Relaxed structures from a DFT study of these cases:
- tricarbonyl(2,3-dimethylbutadiene)ruthenium adsorbed on a full inhibitor layer of ethanol (bound by EtOH → C2H5O* + ½ H2; 6.7 per nm²) on bare TiN(100)
- the reaction Ru(dmbd)(CO)3 → Ru(dmbd)(CO)2* + CO* (Ru(dmbd)(CO)3 = tricarbonyl(2,3-dimethylbutadiene)ruthenium) at a full inhibitor layer of ethanol (bound by EtOH → C2H5O* + ½ H2; 6.7 per nm²) on bare TiN(100)
- the reaction Ru(dmbd)(CO)3 → Ru(CO)3* + dmbd* (Ru(dmbd)(CO)3 = tricarbonyl(2,3-dimethylbutadiene)ruthenium) at a full inhibitor layer of ethanol (bound by EtOH → C2H5O* + ½ H2; 6.7 per nm²) on bare TiN(100)
- the reaction [C2H5O]* + Ru(dmbd)(CO)3 → [C2H5O]Ru(dmbd)(CO)2* + CO (Ru(dmbd)(CO)3 = tricarbonyl(2,3-dimethylbutadiene)ruthenium) at a full inhibitor layer of ethanol (bound by EtOH → C2H5O* + ½ H2; 6.7 per nm²) on bare TiN(100)
- tricarbonyl(2,3-dimethylbutadiene)ruthenium adsorbed on a full inhibitor layer of ethanol (bound by EtOH → C2H5O* + ½ H2; 6.7 per nm²), less one molecule per cell, on bare TiN(100)
- the reaction Ru(dmbd)(CO)3 → Ru(dmbd)(CO)2* + CO* (Ru(dmbd)(CO)3 = tricarbonyl(2,3-dimethylbutadiene)ruthenium) at a full inhibitor layer of ethanol (bound by EtOH → C2H5O* + ½ H2; 6.7 per nm²), less one molecule per cell, on bare TiN(100)
- the reaction Ru(dmbd)(CO)3 → Ru(CO)3* + dmbd* (Ru(dmbd)(CO)3 = tricarbonyl(2,3-dimethylbutadiene)ruthenium) at a full inhibitor layer of ethanol (bound by EtOH → C2H5O* + ½ H2; 6.7 per nm²), less one molecule per cell, on bare TiN(100)
- the reaction [C2H5O]* + Ru(dmbd)(CO)3 → [C2H5O]Ru(dmbd)(CO)2* + CO (Ru(dmbd)(CO)3 = tricarbonyl(2,3-dimethylbutadiene)ruthenium) at a full inhibitor layer of ethanol (bound by EtOH → C2H5O* + ½ H2; 6.7 per nm²), less one molecule per cell, on bare TiN(100)

They can include metastable forms and reference structures, such as a clean host or a free molecule. Learned potentials proposed many of the starting structures, and made any amorphous part.

A slab (C22H55N80O11Ti80), relaxed in r2SCAN+rVV10 with the first 80 atoms held:
248
Lattice="13.3585 0 0 0 13.3585 0 0 0 25" pbc="T T F"
N 0 0 6
N 6.679 0 6
Ti 4.676 0.668 6
Ti 11.355 0.668 6
N 2.672 1.336 6
N 9.351 1.336 6
Ti 0.668 2.004 6
Ti 7.347 2.004 6
N 5.343 2.672 6
N 12.023 2.672 6
Ti 3.34 3.34 6
Ti 10.019 3.34 6
N 1.336 4.008 6
N 8.015 4.008 6
Ti 6.011 4.676 6
Ti 12.691 4.676 6
N 4.008 5.343 6
N 10.687 5.343 6
Ti 2.004 6.011 6
Ti 8.683 6.011 6
N 0 6.679 6
N 6.679 6.679 6
Ti 4.676 7.347 6
Ti 11.355 7.347 6
N 2.672 8.015 6
N 9.351 8.015 6
Ti 0.668 8.683 6
Ti 7.347 8.683 6
N 5.343 9.351 6
N 12.023 9.351 6
Ti 3.34 10.019 6
Ti 10.019 10.019 6
N 1.336 10.687 6
N 8.015 10.687 6
Ti 6.011 11.355 6
Ti 12.691 11.355 6
N 4.008 12.023 6
N 10.687 12.023 6
Ti 2.004 12.691 6
Ti 8.683 12.691 6
Ti 0 0 8.112
Ti 6.679 0 8.112
N 4.676 0.668 8.112
N 11.355 0.668 8.112
Ti 2.672 1.336 8.112
Ti 9.351 1.336 8.112
N 0.668 2.004 8.112
N 7.347 2.004 8.112
Ti 5.343 2.672 8.112
Ti 12.023 2.672 8.112
N 3.34 3.34 8.112
N 10.019 3.34 8.112
Ti 1.336 4.008 8.112
Ti 8.015 4.008 8.112
N 6.011 4.676 8.112
N 12.691 4.676 8.112
Ti 4.008 5.343 8.112
Ti 10.687 5.343 8.112
N 2.004 6.011 8.112
N 8.683 6.011 8.112
Ti 0 6.679 8.112
Ti 6.679 6.679 8.112
N 4.676 7.347 8.112
N 11.355 7.347 8.112
Ti 2.672 8.015 8.112
Ti 9.351 8.015 8.112
N 0.668 8.683 8.112
N 7.347 8.683 8.112
Ti 5.343 9.351 8.112
Ti 12.023 9.351 8.112
N 3.34 10.019 8.112
N 10.019 10.019 8.112
Ti 1.336 10.687 8.112
Ti 8.015 10.687 8.112
N 6.011 11.355 8.112
N 12.691 11.355 8.112
Ti 4.008 12.023 8.112
Ti 10.687 12.023 8.112
N 2.004 12.691 8.112
N 8.683 12.691 8.112
Ti 4.676 0.64 10.222
Ti 11.362 0.709 10.216
N 9.349 1.332 10.242
Ti 0.67 2.005 10.221
Ti 7.351 2.006 10.229
N 5.346 2.674 10.245
Ti 3.341 3.333 10.225
Ti 10.024 3.366 10.225
N 1.333 4.021 10.238
Ti 12.652 4.641 10.217
Ti 6.019 4.711 10.222
Ti 2.041 6.041 10.219
Ti 8.678 5.979 10.228
N 0.002 6.668 10.237
Ti 4.668 7.319 10.222
Ti 11.353 7.363 10.223
N 9.346 8.006 10.236
Ti 0.666 8.685 10.222
Ti 7.347 8.681 10.224
N 5.343 9.351 10.245
Ti 3.335 10.008 10.222
Ti 10.02 10.018 10.222
N 1.339 10.699 10.232
Ti 12.681 11.316 10.217
Ti 6.015 11.385 10.221
N 10.683 12.033 10.236
Ti 2.041 12.722 10.213
Ti 8.645 12.657 10.212
N 0.003 13.349 10.236
N 6.678 0.005 10.265
N 2.677 1.343 10.258
N 12.02 2.67 10.264
N 8.013 4.002 10.263
N 4.01 5.337 10.267
N 10.684 5.352 10.267
N 6.682 6.685 10.263
N 2.673 8.021 10.258
N 12.021 9.347 10.256
N 8.011 10.678 10.259
N 4.01 12.016 10.266
Ti 13.353 0.018 12.208
Ti 9.358 1.331 12.214
Ti 5.343 2.669 12.216
Ti 1.33 3.993 12.216
Ti 13.354 6.703 12.207
Ti 9.361 8.027 12.219
Ti 5.339 9.349 12.213
Ti 1.326 10.678 12.21
Ti 10.694 12.004 12.211
N 4.672 0.682 12.317
N 11.35 0.65 12.344
N 0.665 2.003 12.299
N 7.349 1.998 12.301
N 3.335 3.332 12.309
N 10.027 3.325 12.309
N 6.021 4.665 12.308
N 12.701 4.678 12.318
N 1.989 6.014 12.327
N 8.68 6.017 12.301
N 4.671 7.363 12.312
N 11.363 7.366 12.307
N 0.658 8.687 12.312
N 7.345 8.69 12.309
N 3.332 10.009 12.306
N 10.032 10.016 12.316
N 6.014 11.338 12.305
N 12.696 11.368 12.338
N 1.988 12.692 12.319
N 8.697 12.692 12.323
Ti 10.708 5.336 12.533
Ti 3.993 5.353 12.54
Ti 3.991 12.031 12.537
Ti 2.672 1.346 12.565
Ti 12.025 2.661 12.605
Ti 8.008 4.006 12.563
Ti 6.697 6.68 12.573
Ti 2.672 8.027 12.577
Ti 12.019 9.356 12.595
Ti 8.003 10.671 12.559
Ti 6.694 13.355 12.573
O 6.664 0.098 14.38
O 2.539 1.317 14.387
O 12.085 2.636 14.405
O 8.07 3.855 14.37
O 4.041 5.176 14.356
O 10.694 5.543 14.354
O 6.682 6.805 14.371
O 2.564 7.998 14.397
O 12.125 9.429 14.425
O 8.12 10.672 14.372
O 4.002 11.856 14.352
H 10.055 7.485 14.644
H 4.433 3.207 14.757
H 4.364 9.883 14.773
H 0.704 10.017 14.825
H 0.013 4.925 14.913
H 10.009 11.24 14.921
H 0.665 0.804 15.04
H 1.171 3.56 15.043
H 8.518 1.981 15.071
H 9.847 3.16 15.082
H 5.749 4.361 15.126
H 2.064 6.16 15.12
H 0.752 7.363 15.115
H 6.425 8.685 15.128
H 12.505 12.013 15.096
H 1.899 12.877 15.112
C 4.662 4.211 15.163
C 10.07 6.501 15.162
C 4.553 10.884 15.199
C 1.726 0.592 15.269
H 4.924 0.672 15.28
H 6.218 1.889 15.256
C 8.775 3.039 15.266
H 9.027 6.205 15.323
C 1.831 7.214 15.302
H 5.04 7.572 15.302
C 13.074 9.939 15.32
H 5.641 11.033 15.253
C 8.972 11.287 15.297
C 6.007 0.817 15.39
C 6.135 7.646 15.352
H 8.688 12.344 15.389
C 0.316 4.065 15.512
C 12.5 3.118 15.649
C 12.667 11.283 15.893
H 11.66 3.644 16.121
H 13.207 9.218 16.138
H 12.76 2.263 16.288
H 11.847 7.002 16.265
H 0.64 4.429 16.491
C 10.824 6.677 16.465
H 9.243 9.551 16.539
H 2.839 10.791 16.496
H 11.747 11.191 16.471
H 3.075 4.112 16.62
C 4.153 4.274 16.589
C 8.891 10.581 16.635
C 3.917 10.947 16.574
H 0.095 11.662 16.551
C 2.028 0.961 16.708
C 8.436 3.398 16.7
C 6.638 7.267 16.732
C 2.166 7.575 16.735
C 6.477 0.371 16.761
H 7.713 7.44 16.816
H 7.542 0.571 16.894
H 3.079 0.767 16.929
H 1.832 2.019 16.89
H 7.37 3.262 16.897
H 8.688 4.441 16.897
H 6.444 6.212 16.933
H 3.229 7.412 16.922
H 1.94 8.622 16.943
H 6.312 12.659 16.891
H 4.369 5.247 17.033
H 10.858 5.736 17.019
H 7.858 10.562 16.988
H 4.092 11.919 17.038
H 10.341 7.43 17.093
H 4.634 3.502 17.197
H 4.33 10.17 17.222
H 1.416 0.371 17.394
H 8.997 2.766 17.394
H 1.595 6.95 17.426
H 9.502 11.091 17.385
H 5.929 0.903 17.543
H 6.136 7.867 17.496

A slab (C31H65N80O14RuTi80), relaxed in r2SCAN+rVV10 with the first 80 atoms held:
271
Lattice="13.3585 0 0 0 13.3585 0 0 0 30" pbc="T T F"
N 0 0 6
N 6.679 0 6
Ti 4.676 0.668 6
Ti 11.355 0.668 6
N 2.672 1.336 6
N 9.351 1.336 6
Ti 0.668 2.004 6
Ti 7.347 2.004 6
N 5.343 2.672 6
N 12.023 2.672 6
Ti 3.34 3.34 6
Ti 10.019 3.34 6
N 1.336 4.008 6
N 8.015 4.008 6
Ti 6.011 4.676 6
Ti 12.691 4.676 6
N 4.008 5.343 6
N 10.687 5.343 6
Ti 2.004 6.011 6
Ti 8.683 6.011 6
N 0 6.679 6
N 6.679 6.679 6
Ti 4.676 7.347 6
Ti 11.355 7.347 6
N 2.672 8.015 6
N 9.351 8.015 6
Ti 0.668 8.683 6
Ti 7.347 8.683 6
N 5.343 9.351 6
N 12.023 9.351 6
Ti 3.34 10.019 6
Ti 10.019 10.019 6
N 1.336 10.687 6
N 8.015 10.687 6
Ti 6.011 11.355 6
Ti 12.691 11.355 6
N 4.008 12.023 6
N 10.687 12.023 6
Ti 2.004 12.691 6
Ti 8.683 12.691 6
Ti 0 0 8.112
Ti 6.679 0 8.112
N 4.676 0.668 8.112
N 11.355 0.668 8.112
Ti 2.672 1.336 8.112
Ti 9.351 1.336 8.112
N 0.668 2.004 8.112
N 7.347 2.004 8.112
Ti 5.343 2.672 8.112
Ti 12.023 2.672 8.112
N 3.34 3.34 8.112
N 10.019 3.34 8.112
Ti 1.336 4.008 8.112
Ti 8.015 4.008 8.112
N 6.011 4.676 8.112
N 12.691 4.676 8.112
Ti 4.008 5.343 8.112
Ti 10.687 5.343 8.112
N 2.004 6.011 8.112
N 8.683 6.011 8.112
Ti 0 6.679 8.112
Ti 6.679 6.679 8.112
N 4.676 7.347 8.112
N 11.355 7.347 8.112
Ti 2.672 8.015 8.112
Ti 9.351 8.015 8.112
N 0.668 8.683 8.112
N 7.347 8.683 8.112
Ti 5.343 9.351 8.112
Ti 12.023 9.351 8.112
N 3.34 10.019 8.112
N 10.019 10.019 8.112
Ti 1.336 10.687 8.112
Ti 8.015 10.687 8.112
N 6.011 11.355 8.112
N 12.691 11.355 8.112
Ti 4.008 12.023 8.112
Ti 10.687 12.023 8.112
N 2.004 12.691 8.112
N 8.683 12.691 8.112
Ti 4.676 0.638 10.222
Ti 11.362 0.708 10.216
N 9.35 1.334 10.241
Ti 0.674 2.006 10.224
Ti 7.351 2.008 10.225
N 5.345 2.674 10.244
Ti 3.335 3.334 10.227
Ti 10.023 3.369 10.221
N 1.333 4.022 10.237
Ti 12.654 4.642 10.219
Ti 6.018 4.714 10.221
Ti 2.041 6.041 10.222
Ti 8.679 5.98 10.225
N 0.003 6.669 10.235
Ti 4.662 7.323 10.228
Ti 11.353 7.36 10.221
N 9.346 8.007 10.234
Ti 0.671 8.684 10.224
Ti 7.345 8.683 10.229
N 5.343 9.351 10.247
Ti 3.336 10.005 10.23
Ti 10.014 10.024 10.221
N 1.34 10.699 10.233
Ti 12.682 11.319 10.213
Ti 6.016 11.383 10.225
N 10.683 12.035 10.234
Ti 2.042 12.72 10.215
Ti 8.643 12.66 10.206
N 0.004 13.35 10.237
N 6.677 0.006 10.262
N 2.677 1.341 10.258
N 12.021 2.67 10.265
N 8.013 4.003 10.263
N 4.009 5.338 10.269
N 10.685 5.352 10.265
N 6.681 6.686 10.265
N 2.673 8.021 10.26
N 12.021 9.347 10.255
N 8.01 10.68 10.259
N 4.01 12.015 10.269
Ti 13.352 0.015 12.213
Ti 9.357 1.332 12.212
Ti 5.343 2.67 12.211
Ti 1.329 3.992 12.227
Ti 13.354 6.705 12.202
Ti 9.358 8.025 12.209
Ti 5.341 9.346 12.216
Ti 1.328 10.677 12.212
Ti 10.694 12.013 12.208
N 4.677 0.681 12.308
N 11.348 0.654 12.345
N 0.668 2 12.295
N 7.35 2.003 12.299
N 3.336 3.33 12.304
N 10.028 3.323 12.308
N 6.019 4.667 12.303
N 12.693 4.683 12.303
N 1.985 6.02 12.329
N 8.689 6.019 12.31
N 4.669 7.361 12.32
N 11.358 7.354 12.307
N 0.66 8.689 12.32
N 7.349 8.687 12.308
N 3.333 10.007 12.314
N 10.024 10.022 12.316
N 6.019 11.338 12.315
N 12.692 11.37 12.334
N 1.988 12.688 12.325
N 8.697 12.697 12.309
Ti 3.992 5.349 12.541
Ti 10.713 5.339 12.539
Ti 6.699 0 12.566
Ti 2.674 1.339 12.57
Ti 12.019 2.659 12.571
Ti 8.013 4.005 12.558
Ti 6.696 6.676 12.564
Ti 2.663 8.021 12.647
Ti 12.01 9.366 12.554
Ti 8.012 10.685 12.587
Ti 3.996 12.026 12.554
O 6.697 0.107 14.368
O 2.595 1.338 14.378
O 12.139 2.657 14.389
O 8.044 3.908 14.355
O 4.036 5.152 14.352
O 10.739 5.463 14.39
O 6.692 6.814 14.379
O 2.609 8.003 14.446
O 12.023 9.305 14.376
O 8.124 10.622 14.386
O 4.02 11.894 14.363
H 1.419 3.407 14.629
H 0.349 4.873 14.58
H 4.243 3.18 14.855
H 6.383 8.757 14.947
H 5.701 4.204 15.04
H 10.264 7.371 14.973
H 8.954 6.171 15.111
H 12.655 7.502 15.117
H 4.395 10.019 15.075
H 11.19 12.694 15.119
H 6.214 1.923 15.163
C 0.66 4.002 15.159
C 4.612 4.17 15.175
C 10.035 6.322 15.234
H 5.019 7.641 15.195
H 0.452 8.837 15.225
H 9.973 10.194 15.16
H 12.822 11.811 15.173
H 4.978 0.662 15.306
H 0.876 0.752 15.323
H 8.518 2.162 15.306
C 6.11 7.735 15.262
C 12.75 8.585 15.329
C 4.63 11.068 15.318
H 5.719 11.199 15.254
C 1.966 0.682 15.447
C 6.057 0.852 15.367
H 8.731 8.961 15.401
C 8.912 10.048 15.396
H 2.237 12.979 15.407
C 12.811 3.145 15.497
C 8.609 3.251 15.45
H 9.683 3.48 15.482
H 3.098 6.499 15.715
H 1.399 6.947 15.719
C 2.419 7.351 15.681
C 12.059 12.382 15.692
H 10.767 1.425 16.099
H 13.098 2.308 16.146
H 12.094 3.767 16.092
H 1.135 4.37 16.068
C 4.255 4.375 16.636
C 6.603 0.501 16.737
H 6.866 3.36 16.72
C 7.907 3.677 16.727
C 10.417 6.11 16.701
C 6.576 7.509 16.688
C 12.264 8.894 16.731
C 8.582 10.64 16.749
C 4.127 11.388 16.713
H 7.667 0.735 16.803
C 2.39 1.292 16.77
H 3.479 1.3 16.848
H 3.175 4.361 16.781
H 7.921 4.765 16.817
H 11.474 6.353 16.84
H 7.654 7.653 16.775
C 2.66 8.282 16.848
H 3.682 8.659 16.832
H 11.207 8.652 16.837
H 1.982 9.138 16.826
H 3.06 11.177 16.8
H 8.788 11.712 16.754
H 2.04 2.32 16.863
H 12.38 9.956 16.932
H 4.288 12.439 16.95
H 6.484 12.795 16.933
H 10.166 5.06 16.951
H 4.636 5.328 17.005
H 6.34 6.495 17.013
H 7.529 10.485 16.997
C 12.145 12.659 16.999
C 10.486 1.098 17.094
H 4.683 3.577 17.246
H 0.722 11.746 17.22
H 9.828 6.741 17.368
H 6.085 8.211 17.366
H 6.076 1.058 17.516
H 12.834 8.329 17.473
H 9.191 10.167 17.524
H 4.653 10.786 17.458
H 1.992 0.718 17.607
H 9.698 1.639 17.6
H 8.383 3.249 17.609
C 11.09 0.066 17.692
H 2.505 7.745 17.785
C 13.29 12.172 17.839
Ru 11.764 4.337 18.191
C 13.321 5.421 18.351
H 0.348 12.982 18.441
H 12.96 11.404 18.545
O 0.842 6.073 18.716
C 12.661 3.012 19.046
H 10.473 11.961 19.142
C 10.747 13.019 19.095
C 10.274 3.953 19.295
H 9.915 0.251 19.478
O 13.23 2.141 19.543
H 11.599 13.157 19.765
O 9.485 3.807 20.124

A slab (C31H65N80O14RuTi80), relaxed in r2SCAN+rVV10 with the first 80 atoms held:
271
Lattice="13.3585 0 0 0 13.3585 0 0 0 30" pbc="T T F"
N 0 0 6
N 6.679 0 6
Ti 4.676 0.668 6
Ti 11.355 0.668 6
N 2.672 1.336 6
N 9.351 1.336 6
Ti 0.668 2.004 6
Ti 7.347 2.004 6
N 5.343 2.672 6
N 12.023 2.672 6
Ti 3.34 3.34 6
Ti 10.019 3.34 6
N 1.336 4.008 6
N 8.015 4.008 6
Ti 6.011 4.676 6
Ti 12.691 4.676 6
N 4.008 5.343 6
N 10.687 5.343 6
Ti 2.004 6.011 6
Ti 8.683 6.011 6
N 0 6.679 6
N 6.679 6.679 6
Ti 4.676 7.347 6
Ti 11.355 7.347 6
N 2.672 8.015 6
N 9.351 8.015 6
Ti 0.668 8.683 6
Ti 7.347 8.683 6
N 5.343 9.351 6
N 12.023 9.351 6
Ti 3.34 10.019 6
Ti 10.019 10.019 6
N 1.336 10.687 6
N 8.015 10.687 6
Ti 6.011 11.355 6
Ti 12.691 11.355 6
N 4.008 12.023 6
N 10.687 12.023 6
Ti 2.004 12.691 6
Ti 8.683 12.691 6
Ti 0 0 8.112
Ti 6.679 0 8.112
N 4.676 0.668 8.112
N 11.355 0.668 8.112
Ti 2.672 1.336 8.112
Ti 9.351 1.336 8.112
N 0.668 2.004 8.112
N 7.347 2.004 8.112
Ti 5.343 2.672 8.112
Ti 12.023 2.672 8.112
N 3.34 3.34 8.112
N 10.019 3.34 8.112
Ti 1.336 4.008 8.112
Ti 8.015 4.008 8.112
N 6.011 4.676 8.112
N 12.691 4.676 8.112
Ti 4.008 5.343 8.112
Ti 10.687 5.343 8.112
N 2.004 6.011 8.112
N 8.683 6.011 8.112
Ti 0 6.679 8.112
Ti 6.679 6.679 8.112
N 4.676 7.347 8.112
N 11.355 7.347 8.112
Ti 2.672 8.015 8.112
Ti 9.351 8.015 8.112
N 0.668 8.683 8.112
N 7.347 8.683 8.112
Ti 5.343 9.351 8.112
Ti 12.023 9.351 8.112
N 3.34 10.019 8.112
N 10.019 10.019 8.112
Ti 1.336 10.687 8.112
Ti 8.015 10.687 8.112
N 6.011 11.355 8.112
N 12.691 11.355 8.112
Ti 4.008 12.023 8.112
Ti 10.687 12.023 8.112
N 2.004 12.691 8.112
N 8.683 12.691 8.112
Ti 4.675 0.64 10.222
Ti 11.362 0.709 10.216
N 9.35 1.332 10.242
Ti 0.67 2.005 10.221
Ti 7.351 2.007 10.228
N 5.346 2.674 10.246
Ti 3.341 3.333 10.225
Ti 10.026 3.365 10.226
N 1.333 4.021 10.24
Ti 12.652 4.641 10.218
Ti 6.019 4.712 10.222
Ti 2.042 6.041 10.22
Ti 8.678 5.978 10.225
N 0.003 6.667 10.238
Ti 4.666 7.319 10.223
Ti 11.354 7.363 10.222
N 9.346 8.006 10.234
Ti 0.666 8.685 10.223
Ti 7.345 8.682 10.221
N 5.342 9.35 10.246
Ti 3.334 10.007 10.224
Ti 10.023 10.02 10.22
N 1.339 10.698 10.233
Ti 12.681 11.315 10.22
Ti 6.011 11.386 10.22
N 10.683 12.033 10.237
Ti 2.042 12.722 10.213
Ti 8.645 12.658 10.212
N 0.003 13.348 10.237
N 6.677 0.006 10.264
N 2.676 1.343 10.257
N 12.021 2.67 10.264
N 8.014 4.002 10.262
N 4.01 5.337 10.268
N 10.685 5.352 10.269
N 6.682 6.685 10.262
N 2.673 8.021 10.259
N 12.022 9.346 10.256
N 8.01 10.679 10.257
N 4.009 12.016 10.266
Ti 13.352 0.017 12.209
Ti 9.359 1.331 12.214
Ti 5.344 2.669 12.215
Ti 1.331 3.994 12.216
Ti 13.353 6.701 12.207
Ti 9.36 8.03 12.211
Ti 5.338 9.347 12.213
Ti 1.326 10.678 12.211
Ti 10.695 12.003 12.214
N 4.671 0.683 12.314
N 11.35 0.651 12.343
N 0.666 2.003 12.297
N 7.349 2 12.301
N 3.336 3.332 12.311
N 10.029 3.325 12.307
N 6.023 4.665 12.308
N 12.702 4.679 12.32
N 1.988 6.013 12.331
N 8.683 6.018 12.301
N 4.672 7.362 12.313
N 11.359 7.364 12.309
N 0.656 8.687 12.315
N 7.347 8.692 12.308
N 3.332 10.008 12.308
N 10.033 10.015 12.311
N 6.011 11.338 12.303
N 12.695 11.365 12.346
N 1.987 12.691 12.319
N 8.695 12.696 12.314
Ti 10.705 5.34 12.525
Ti 3.997 5.352 12.546
Ti 8.002 10.674 12.542
Ti 3.992 12.028 12.547
Ti 6.69 -0.001 12.572
Ti 2.672 1.346 12.568
Ti 12.028 2.662 12.61
Ti 8.009 4.006 12.562
Ti 6.702 6.679 12.567
Ti 2.667 8.024 12.592
Ti 12.018 9.353 12.597
O 6.653 0.105 14.374
O 2.539 1.316 14.386
O 12.099 2.633 14.402
O 8.082 3.85 14.369
O 4.059 5.177 14.356
O 10.697 5.516 14.36
O 6.718 6.814 14.368
O 2.571 7.999 14.401
O 12.098 9.373 14.432
O 8.141 10.718 14.353
O 4.003 11.862 14.356
H 4.402 3.215 14.825
H 10.05 7.42 14.837
H 10.028 11.37 14.822
H 4.299 9.906 14.882
H 8.513 1.953 15.019
H 9.859 3.112 15.04
H 13.313 4.923 15.032
H 6.425 8.735 15.007
H 0.691 9.754 14.968
H 0.685 0.761 15.057
H 1.163 3.604 15.109
H 5.759 4.345 15.123
H 12.714 11.922 15.118
H 1.951 12.867 15.129
C 8.788 3.002 15.237
C 4.669 4.225 15.188
C 8.991 11.429 15.208
H 8.69 12.484 15.213
C 1.752 0.577 15.281
H 4.935 0.675 15.313
H 6.223 1.896 15.258
H 2.255 6.188 15.278
C 10.101 6.396 15.256
H 0.884 7.318 15.345
H 5.088 7.591 15.304
C 6.18 7.704 15.31
C 4.531 10.919 15.252
H 5.624 11.034 15.281
C 6.019 0.824 15.4
C 1.983 7.238 15.425
C 13.026 9.8 15.383
H 9.076 6.071 15.468
C 0.284 4.048 15.595
C 12.512 3.04 15.673
C 12.72 11.182 15.923
H 11.652 3.476 16.199
H 11.94 6.85 16.247
H 13.018 9.079 16.238
H 12.816 2.158 16.25
H 11.746 11.191 16.413
C 10.957 6.433 16.522
H 0.584 4.37 16.596
C 4.199 4.364 16.623
H 9.322 9.814 16.579
C 8.943 10.837 16.595
H 2.842 10.954 16.592
C 3.926 11.087 16.632
C 2.055 0.964 16.715
C 8.476 3.321 16.685
H 3.12 4.218 16.694
C 6.746 7.443 16.693
H 7.815 7.664 16.72
H 0.117 11.474 16.658
C 6.523 0.383 16.761
C 2.446 7.719 16.784
H 3.536 7.733 16.822
H 7.592 0.575 16.869
H 3.118 0.826 16.92
H 1.803 2.009 16.905
H 7.408 3.218 16.889
H 8.767 4.347 16.92
H 11.121 5.429 16.911
H 6.353 12.673 16.904
H 4.44 5.355 17.012
H 6.598 6.399 16.977
H 2.083 8.728 16.995
H 7.917 10.819 16.967
H 4.134 12.081 17.028
H 9.021 2.642 17.345
H 4.687 3.617 17.254
H 10.424 7.018 17.307
H 4.335 10.345 17.322
H 9.547 11.422 17.292
H 1.488 0.336 17.407
H 6.253 8.08 17.433
H 5.999 0.924 17.554
H 2.087 7.051 17.567
H 12.143 0.108 17.732
Ru 12.062 8.106 18.148
H 11.137 12.337 18.652
C 11.728 13.25 18.721
H 0.117 1.698 18.85
C 13.156 6.708 18.806
C 10.563 9.083 18.793
C 13.124 9.298 19.023
C 10.885 1.032 19.216
C 12.845 2.504 19.2
H 9.876 3.707 19.265
H 9.116 13.237 19.302
C 11.534 2.334 19.431
H 13.323 3.458 19.378
O 0.355 5.903 19.416
O 9.728 9.549 19.435
H 12.572 13.055 19.388
C 9.577 0.848 19.453
O 0.45 10.082 19.516
H 8.937 1.643 19.811
C 10.705 3.479 19.94
H 11.314 4.375 20.051
H 10.265 3.244 20.913
